Relaxed structures: amorphous Zn50Si25W20Ge5 oxide

A learned potential made each cell by melting and quenching, and DFT then relaxed it at 0 K.

A cell of the glass, with its volume free (Ge2O61Si9W7Zn18), relaxed in r2SCAN+rVV10:
97
Lattice="10.8421 0 0 0 10.8421 0 0 0 10.8421" pbc="T T T"
Si 9.616 4.542 0.25
Zn 6.443 3.597 0.486
Si 4.883 5.828 0.527
O 9.436 6.128 0.479
Si 8.847 9.529 0.58
O 9.36 0.252 0.736
O 6.631 1.618 0.71
O 8.379 3.632 0.727
O 7.352 9.009 0.94
O 0.198 4.272 1.034
O 5.024 7.346 1.062
Zn 8.223 7.214 1.426
O 4.95 4.489 1.469
Zn 0.587 6.418 1.488
O 9.783 8.566 1.476
Zn 8.388 1.757 1.622
O 4.632 10.01 2.428
O 1.993 2.408 2.485
Zn 3.654 3.457 2.455
Ge 0.724 3.637 2.64
O 7.1 6.305 2.639
O 10.012 2.561 2.653
O 1.798 5.223 2.687
Zn 4.317 8.124 2.653
O 0.711 10.074 2.727
O 0.052 7.097 3.215
O 4.939 2.099 3.331
Zn 1.358 0.834 3.537
O 8.183 1.078 3.523
W 10.553 8.837 3.571
W 4.617 0.364 3.77
O 3.281 7.16 3.793
O 8.817 9.181 3.908
Si 9.438 1.953 4.061
Si 2.616 5.746 4.086
O 3.596 4.429 4.188
O 0.447 3.757 4.403
W 7.046 6.359 4.407
O 3.009 0.32 4.513
O 6.118 8.018 4.64
O 10.623 1.09 4.775
O 6.319 4.827 4.804
O 8.741 6.282 4.865
Zn 7.851 10.529 4.948
Zn 5.025 3.403 5.027
O 5.821 10.718 4.955
O 8.695 3.071 5.09
Zn 9.968 4.836 5.165
O 0.394 9 5.217
O 1.843 5.714 5.534
Zn 1.901 3.692 5.871
Si 6.215 8.405 6.261
O 6.198 2.499 6.369
Si 7.811 2.474 6.415
O 3.663 2.865 6.398
O 8.413 0.969 6.524
O 7.512 9.281 6.571
Zn 10.558 1.432 6.7
O 6.506 6.834 6.716
O 4.794 8.894 6.859
O 10.141 5.238 7.007
Zn 0.947 6.344 7.109
Zn 0.52 9.345 7.055
O 0.808 2.84 7.171
O 8.327 3.425 7.61
O 2.236 10.045 7.757
O 4.448 0.543 7.874
W 4.545 2.303 7.919
O 5.173 4.813 7.97
O 0.17 7.793 8.003
O 10.43 10.831 8.008
Si 9.209 4.658 8.144
Zn 8.196 10.208 8.115
W 3.708 9.322 8.344
W 6.273 6.061 8.509
O 8.09 5.782 8.602
O 1.753 5.308 8.658
O 2.988 7.627 8.665
Zn 1.371 3.396 8.907
O 6.062 2.49 9.109
O 3.298 2.742 9.07
O 5.647 7.642 9.074
O 8.636 1.245 9.354
O 6.581 10.385 9.353
O 9.991 4.273 9.509
Si 2.381 6.412 9.64
W 10.441 0.468 9.848
Zn 0.022 8.203 9.832
O 9.162 9.312 9.814
Ge 6.946 1.153 9.887
O 0.526 1.947 10.001
O 4.025 9.741 10.031
O 0.762 10.08 10.345
O 6.202 5.473 10.405
O 3.557 5.696 10.473
O 1.355 7.082 10.71
Zn 5.763 9.001 10.692

A cell of the glass, with its volume free (Ge2O61Si9W7Zn18), relaxed in r2SCAN+rVV10:
97
Lattice="10.9016 0 0 0 10.9016 0 0 0 10.9016" pbc="T T T"
O 2.547 3.732 0.055
W 6.427 1.525 0.242
Zn 3.303 1.988 0.394
Si 1.429 6.77 0.725
O 2.9 7.401 0.653
O 0.275 7.883 0.74
O 10.448 10.51 0.747
W 6.291 6.403 0.808
Si 9.962 8.918 0.824
O 5.4 8.027 0.916
Si 3.868 8.632 0.975
O 7.382 0.166 1.135
O 1.488 1.372 1.13
O 7.993 6.68 1.158
O 4.89 1.319 1.391
Zn 1.298 3.905 1.586
O 7.426 2.81 1.698
O 10.349 3.312 1.692
O 5.621 5.231 1.958
O 1.372 5.82 2.034
W 0.302 0.698 2.279
O 9.215 8.798 2.276
O 3.57 9.29 2.4
O 9.427 1.104 2.631
O 2.729 3.041 2.672
W 8.85 3.29 2.661
Zn 4.729 10.826 2.707
Zn 8.076 10.399 2.805
O 8.61 4.988 3.042
O 0.894 10.08 2.975
Zn 8.438 7.08 3.202
O 6.27 9.936 3.447
O 6.55 7.272 3.708
O 0.84 1.697 3.823
O 3.491 5.62 3.881
Zn 5.465 5.621 3.885
O 0.489 4.632 4.016
O 1.297 7.672 4.037
O 3.305 0.405 4.134
W 2.881 2.17 4.209
W 1.768 5.92 4.163
Zn 10.754 9.032 4.238
Si 6.005 8.642 4.409
Zn 2.8 9.164 4.353
O 8.917 2.738 4.524
O 4.555 2.861 4.545
O 9.094 8.357 4.835
O 4.503 8.447 4.892
O 8.413 10.878 4.996
Zn 0.098 3.065 5.114
O 6.277 4.635 5.34
Ge 8.122 1.6 5.665
O 2.147 2.862 5.7
Si 5.515 3.292 5.818
O 6.798 8.943 5.823
Si 8.345 9.402 5.835
O 6.453 1.96 5.887
O 8.597 5.903 5.883
O 0.314 10.014 5.893
O 1.795 5.751 5.987
O 2.528 8.531 6.388
Zn 10.482 5.847 6.612
O 10.565 3.919 6.755
O 5.654 6.711 6.94
Zn 4.444 8.319 6.918
Zn 2.893 4.456 7.003
O 4.578 3.513 7.109
W 7.239 5.861 7.072
Ge 1.006 8.872 7.097
O 8.886 1.662 7.193
Zn 10.257 0.204 7.316
O 8.843 9.649 7.344
O 10.846 7.487 7.495
O 7.085 4.223 7.915
O 0.477 1.67 8.04
O 4.41 9.789 8.105
Si 0.107 3.252 8.193
O 8.051 6.805 8.327
O 1.567 3.959 8.48
O 0.714 9.863 8.546
Zn 9.362 8.2 8.609
Zn 8.329 2.945 8.689
Zn 1.719 0.518 8.89
O 3.584 5.283 8.919
Zn 5.25 4.282 8.965
O 9.971 3.656 9.314
O 3.375 1.014 9.526
Si 4.354 10.572 9.459
Si 2.304 4.748 9.723
O 5.807 0.252 9.927
O 8.028 1.642 10.063
O 6.132 5.736 10.104
O 5.7 2.953 10.311
O 1.268 5.875 10.283
O 9.044 8.937 10.367
Zn 8.766 10.869 10.494
O 3.754 9.716 10.708

A cell of the glass, with its volume free (GeO62Si9W8Zn18), relaxed in r2SCAN+rVV10:
98
Lattice="11.0982 0 0 0 11.0982 0 0 0 11.0982" pbc="T T T"
Si 0.364 5.948 0.024
O 9.27 1.54 0.223
O 7.588 6.88 0.254
O 3.196 4.641 0.395
O 5.259 8.757 0.681
O 2.57 9.935 0.781
O 6.718 1.35 0.895
O 9.934 9.175 1.336
W 0.657 9.718 1.252
Si 8.282 1.318 1.44
O 0.568 5.461 1.582
W 4.172 9.749 1.643
Si 7.825 6.904 1.924
O 0.543 0.152 2.087
W 3.263 4.161 2.1
O 4.775 3.269 2.259
O 9.363 6.571 2.319
O 7.654 8.52 2.283
O 8.403 11.056 2.288
O 4.828 0.093 2.449
O 8.176 2.54 2.511
O 1.901 3.088 2.523
Si 8.898 9.545 2.529
O 1.139 8.589 2.587
Zn 5.869 1.795 2.707
O 6.77 6.037 2.689
Si 10.61 5.672 2.835
O 3.346 5.687 3.02
O 3.745 8.684 3.016
O 10.057 4.255 3.344
Zn 2.134 7.094 3.277
Zn 1.006 1.629 3.462
Si 9.165 2.979 3.763
O 10.204 1.753 3.978
O 0.322 6.467 3.986
O 9.614 9.472 3.973
Zn 6.485 6.381 4.499
O 5.839 2.106 4.618
Zn 10.89 8.201 4.685
O 2.241 1.172 4.811
Zn 4.149 1.154 4.924
O 8.132 3.363 4.942
Zn 9.613 0.122 4.999
Zn 3.992 8.732 4.984
O 4.997 10.46 5.034
O 7.638 10.901 5.016
O 5.764 4.755 5.171
O 2.852 7.155 5.232
O 5.957 8.115 5.234
Si 6.551 3.349 5.404
O 2.819 4.175 5.621
O 0.527 9.777 5.727
W 6.54 9.818 5.848
O 7.783 6.2 6.196
Zn 2.213 2.4 6.321
W 2.898 5.751 6.408
O 10.309 7.369 6.419
O 9.585 1.087 6.61
O 3.109 9.526 6.62
O 8.046 8.822 6.72
O 3.959 1.569 6.873
O 0.505 3.035 7.108
O 6.54 3.322 7.067
Zn 6.189 5.316 7.198
W 1.462 10.017 7.226
W 8.785 7.27 7.263
O 1.468 5.852 7.425
Si 10.69 1.727 7.519
O 4.321 5.82 7.479
O 6.084 10.379 7.494
Zn 4.272 10.888 7.551
O 0.785 0.575 7.753
Zn 5.204 2.431 8.106
Zn 0.114 4.651 8.169
O 0.867 8.71 8.204
O 9.4 5.398 8.278
O 7.049 6.428 8.666
O 2.868 10.695 8.878
O 10.12 2.112 8.998
O 9.105 7.793 9.107
O 6.496 1.628 9.401
O 3.674 2.509 9.362
Zn 8.31 2.261 9.578
Zn 10.766 8.52 9.724
W 8.334 5.735 9.818
Ge 3.103 0.935 9.976
O 0.913 4.884 10.001
O 7.763 4.112 10.139
Zn 2.277 3.567 10.199
O 7.127 10.391 10.418
Zn 10.975 1.08 10.509
Si 6.2 0.576 10.594
O 0.234 10.217 10.567
O 1.712 1.652 10.785
O 4.586 0.307 10.85
O 9.849 5.742 10.882
Zn 7.003 8.645 10.877
O 0.728 7.513 11.002

A cell of the glass, with its volume free (Ge2O61Si9W7Zn18), relaxed in r2SCAN+rVV10:
97
Lattice="10.8809 0 0 0 10.8809 0 0 0 10.8809" pbc="T T T"
O 6.81 2.168 0.347
Zn 8.985 9.933 0.263
Zn 0.107 1.534 0.68
W 3.028 2.988 0.664
O 5.446 9.93 0.71
O 10.724 9.011 0.862
O 7.734 8.419 1.046
O 2.458 9.939 1.103
O 9.479 2.727 1.207
O 4.046 1.791 1.423
O 10.449 5.307 1.358
O 5.304 6.681 1.447
O 3.602 4.573 1.553
Zn 8.493 5.038 1.633
O 8.477 0.269 1.678
O 1.488 2.874 1.73
W 7.842 2.002 1.783
Si 0.949 9.739 1.797
Zn 4.721 0.071 2.076
O 0.351 0.284 2.251
Si 4.16 5.952 2.262
Zn 0.059 3.769 2.464
O 2.845 6.879 2.581
O 7.472 3.678 2.659
W 7.617 8.021 2.767
O 6.421 1.112 2.902
O 7.992 6.314 3.01
O 1.234 8.895 3.171
Zn 9.663 10.85 3.422
O 9.035 8.858 3.519
O 8.892 1.734 3.705
O 6.142 8.428 3.73
O 4.737 5.606 3.772
Si 2.218 7.741 3.79
O 4.216 0.473 3.894
O 10.279 4.268 4.141
Si 5.584 1.332 4.268
O 5.372 2.912 4.493
Zn 3.857 4.09 4.51
Zn 6.857 4.215 4.455
O 1.169 6.925 4.722
O 3.384 8.47 4.676
Zn 10.546 8.306 4.8
Ge 9.472 2.899 4.874
Zn 5.056 7.25 4.906
O 2.16 3.583 4.963
Zn 0.904 5.045 5.24
O 10.402 10.208 5.233
Zn 3.581 10.221 5.308
O 6.812 5.953 5.507
O 6.211 0.65 5.614
O 10.663 1.936 5.743
O 9.566 6.861 5.734
O 8.163 3.491 5.876
Zn 2.86 2.421 6.33
Si 10.261 0.486 6.356
W 8.017 6.773 6.547
O 3.847 0.731 6.648
O 4.306 3.963 6.737
O 4.472 6.821 6.739
O 7.52 8.445 6.72
O 8.774 0.577 7.042
O 0.206 4.772 7.026
Si 5.459 0.72 7.086
O 0.451 0.201 7.536
Zn 8.075 2.406 7.582
W 4.13 5.396 7.775
O 6.066 1.934 7.943
O 1.908 2.639 7.945
Zn 8.114 9.881 7.921
O 5.821 10.215 7.872
O 8.138 6.114 8.237
O 2.457 5.405 8.298
W 0.632 3.746 8.419
O 10.136 2.677 8.473
O 9.963 9.089 8.749
Si 0.018 10.434 8.944
O 7.729 3.652 9.054
O 5.338 5.268 9.132
O 1.466 9.767 9.437
Si 8.395 5.033 9.466
Zn 5.885 3.009 9.592
O 10.033 5.13 9.616
O 5.558 8.023 9.58
O 4.082 10.741 9.568
W 5.718 9.747 9.834
O 7.507 10.159 9.782
O 3.968 3.211 10.016
Zn 0.254 8.111 10.036
O 10.222 0.408 10.122
O 1.212 4.042 10.329
Ge 2.572 10.746 10.401
O 1.185 6.645 10.533
O 1.954 1.476 10.594
Zn 5.946 6.392 10.615
Si 0.317 5.361 10.816
O 7.747 5.626 10.814

A cell of the glass, with its volume free (Ge2O61Si9W7Zn18), relaxed in r2SCAN+rVV10:
97
Lattice="11.1747 0 0 0 11.1747 0 0 0 11.1747" pbc="T T T"
O 8.415 0.168 0.109
O 0.151 0.567 0.15
O 9.574 7.181 0.076
O 3.771 7.181 0.153
Zn 4.406 9.797 0.233
O 6.625 2.491 0.309
Ge 8.444 5.896 0.369
O 5.722 0.111 0.765
O 9.033 4.371 1.025
O 0.521 8.526 0.996
Zn 1.344 10.33 0.958
Zn 5.639 4.095 1.122
O 2.17 5.257 1.107
Zn 3.854 1.262 1.242
Zn 7.146 8.559 1.27
O 3.208 10.708 1.575
O 7.482 6.668 1.656
Si 4.178 7.226 1.75
W 7.187 0.561 1.755
O 5.17 8.552 1.88
O 4.303 2.899 2.046
Zn 1.254 7.02 2.03
O 8.558 1.916 2.108
O 4.756 5.775 2.231
Si 8.547 3.536 2.326
O 7.723 10.135 2.294
Zn 3.036 4.303 2.487
O 10.984 6.01 2.567
O 6.986 3.988 2.682
O 2.939 7.719 2.698
Zn 3.786 9.561 3.049
O 0.814 10.669 2.978
O 6.277 1.077 3.215
Zn 6.573 5.883 3.163
O 9.564 3.971 3.529
O 1.083 3.799 3.564
Si 10.926 4.859 3.633
Zn 5.413 2.751 3.674
O 3.503 3.564 4.426
W 1.457 10.795 4.596
O 1.901 1.49 4.684
O 3.252 10.349 4.674
Si 1.964 3.073 4.773
O 5.749 6.048 4.843
Zn 9.334 0.14 5.042
O 11.052 5.505 5.136
O 8.921 9.52 5.074
O 8.793 1.91 5.154
O 1.27 8.894 5.167
O 6.242 3.333 5.344
Zn 4.167 4.908 5.587
O 2.522 6.082 5.561
Zn 10.622 8.787 5.595
O 0.015 11.105 5.676
Zn 2.841 7.994 5.89
Si 1.161 5.38 6.131
O 4.827 8.253 6.057
O 1.519 3.758 6.179
W 7.514 2.477 6.274
O 7.645 7.156 6.423
W 5.898 6.89 6.52
O 6.801 0.933 6.748
Zn 8.175 9.03 6.764
O 5.134 5.317 7.186
O 8.307 3.474 7.523
O 0.712 6.046 7.501
O 10.033 8.78 7.482
O 3.705 10.904 7.701
Zn 5.607 10.935 7.656
O 2.851 8.084 7.915
O 6.779 9.424 7.968
O 1.064 10.113 8.174
Si 10.676 9.824 8.494
O 9.917 0.119 8.58
O 5.894 7.113 8.557
O 5.827 3.169 8.697
W 2.824 9.674 8.678
Zn 5.893 5.169 9.149
Si 0.741 5.81 9.111
Zn 9.086 4.138 9.19
Si 6.177 8.581 9.249
O 6.29 0.527 9.347
O 2.283 5.314 9.416
O 10.755 4.858 9.569
O 4.711 9.29 9.558
O 0.647 7.281 9.824
W 5.631 2 10.024
O 9.507 2.4 10.097
O 7.693 5.284 10.071
O 10.416 9.42 10.07
W 9.836 0.723 10.371
O 2.433 9.857 10.427
O 3.917 1.717 10.47
O 7.027 8.53 10.571
O 4.709 4.671 10.683
Ge 3.186 5.541 10.871
Si 10.863 8.045 10.875

A cell of the glass, with its volume free (Ge2O61Si9W7Zn18), relaxed in r2SCAN+rVV10:
97
Lattice="10.8823 0 0 0 10.8823 0 0 0 10.8823" pbc="T T T"
O 0.34 7.344 0.188
O 6.138 0.207 0.268
Zn 6.947 6.267 0.44
Zn 0.281 0.233 0.453
O 6.269 4.413 0.742
O 3.422 6.815 0.89
O 7.93 2.194 1.036
Si 9.462 2.793 1.133
O 9.457 4.366 1.131
O 7.494 8.983 1.088
O 2.509 2.929 1.325
O 5.159 2.205 1.792
Ge 6.279 10.111 1.799
O 4.583 9.594 1.877
O 1.339 0.511 1.993
W 0.535 7.455 1.978
Si 6.747 2.047 2.138
Zn 4.621 7.627 2.143
Si 3.745 2.787 2.335
O 6.363 6.639 2.298
O 1.655 8.777 2.356
O 10.241 2.246 2.495
Zn 2.934 10.357 2.452
O 1.148 5.929 2.604
O 9.769 7.755 2.588
Zn 5.929 4.845 2.72
O 6.895 0.581 2.789
Zn 7.904 7.65 2.936
O 4.126 4.188 3.088
W 0.99 1.882 3.299
O 7.064 3.223 3.255
O 3.146 1.642 3.406
O 6.634 9.083 3.427
Zn 2.499 5.091 3.636
O 1.367 3.484 3.935
O 3.655 7.484 3.85
O 2.779 10.12 4.545
O 0.484 0.998 4.728
O 7.285 5.032 4.935
O 0.838 7.958 4.858
W 2.578 8.401 4.939
Zn 4.039 1.169 5.121
O 7.821 7.625 5.062
O 5.283 10.594 5.15
O 8.727 2.055 5.195
W 7.309 3.119 5.22
W 6.566 9.383 5.288
O 5.772 2.31 5.422
O 2.736 5.651 5.444
Si 8.103 6.21 5.775
O 9.643 5.809 5.935
O 7.833 10.326 6.129
Zn 10.323 1.665 6.263
Zn 10.802 7.229 6.391
O 3.031 1.734 6.621
O 3.034 8 6.633
O 5.818 8.46 6.618
O 0.633 3.017 7.021
O 7.628 3.541 7.01
W 3.075 5.975 7.152
O 4.821 6.074 7.321
O 7.51 6.139 7.345
O 1.72 10.285 7.39
Si 2.164 2.739 7.537
O 1.114 6.237 7.58
O 2.894 4.199 7.698
O 10.115 0.591 7.943
Zn 10.87 4.595 7.947
O 10.522 8.485 7.938
Zn 6.932 10.388 7.876
Si 7.716 4.698 8.138
Zn 3.237 0.44 8.205
Zn 6.095 7.385 8.258
W 0.318 10.055 8.443
O 4.998 0.066 8.699
O 9.142 4.609 8.846
O 7.268 1.133 8.941
O 7.312 8.853 8.947
O 2.206 2.051 9.022
O 6.464 4.511 9.095
O 3.078 6.837 9.099
Zn 1.228 6.648 9.545
Zn 8.993 1.079 9.616
Si 5.853 0.953 9.773
O 0.766 4.759 9.855
O 5.18 2.409 9.999
O 1.229 10.111 9.998
O 5.527 6.955 10.096
O 4.05 4.715 10.242
O 9.548 10.019 10.23
Si 5.508 3.959 10.279
Zn 2.082 3.486 10.436
Si 4.024 6.399 10.363
Ge 8.3 8.742 10.383
Zn 9.873 5.448 10.547
O 8.568 6.991 10.56
O 10.219 1.907 10.834
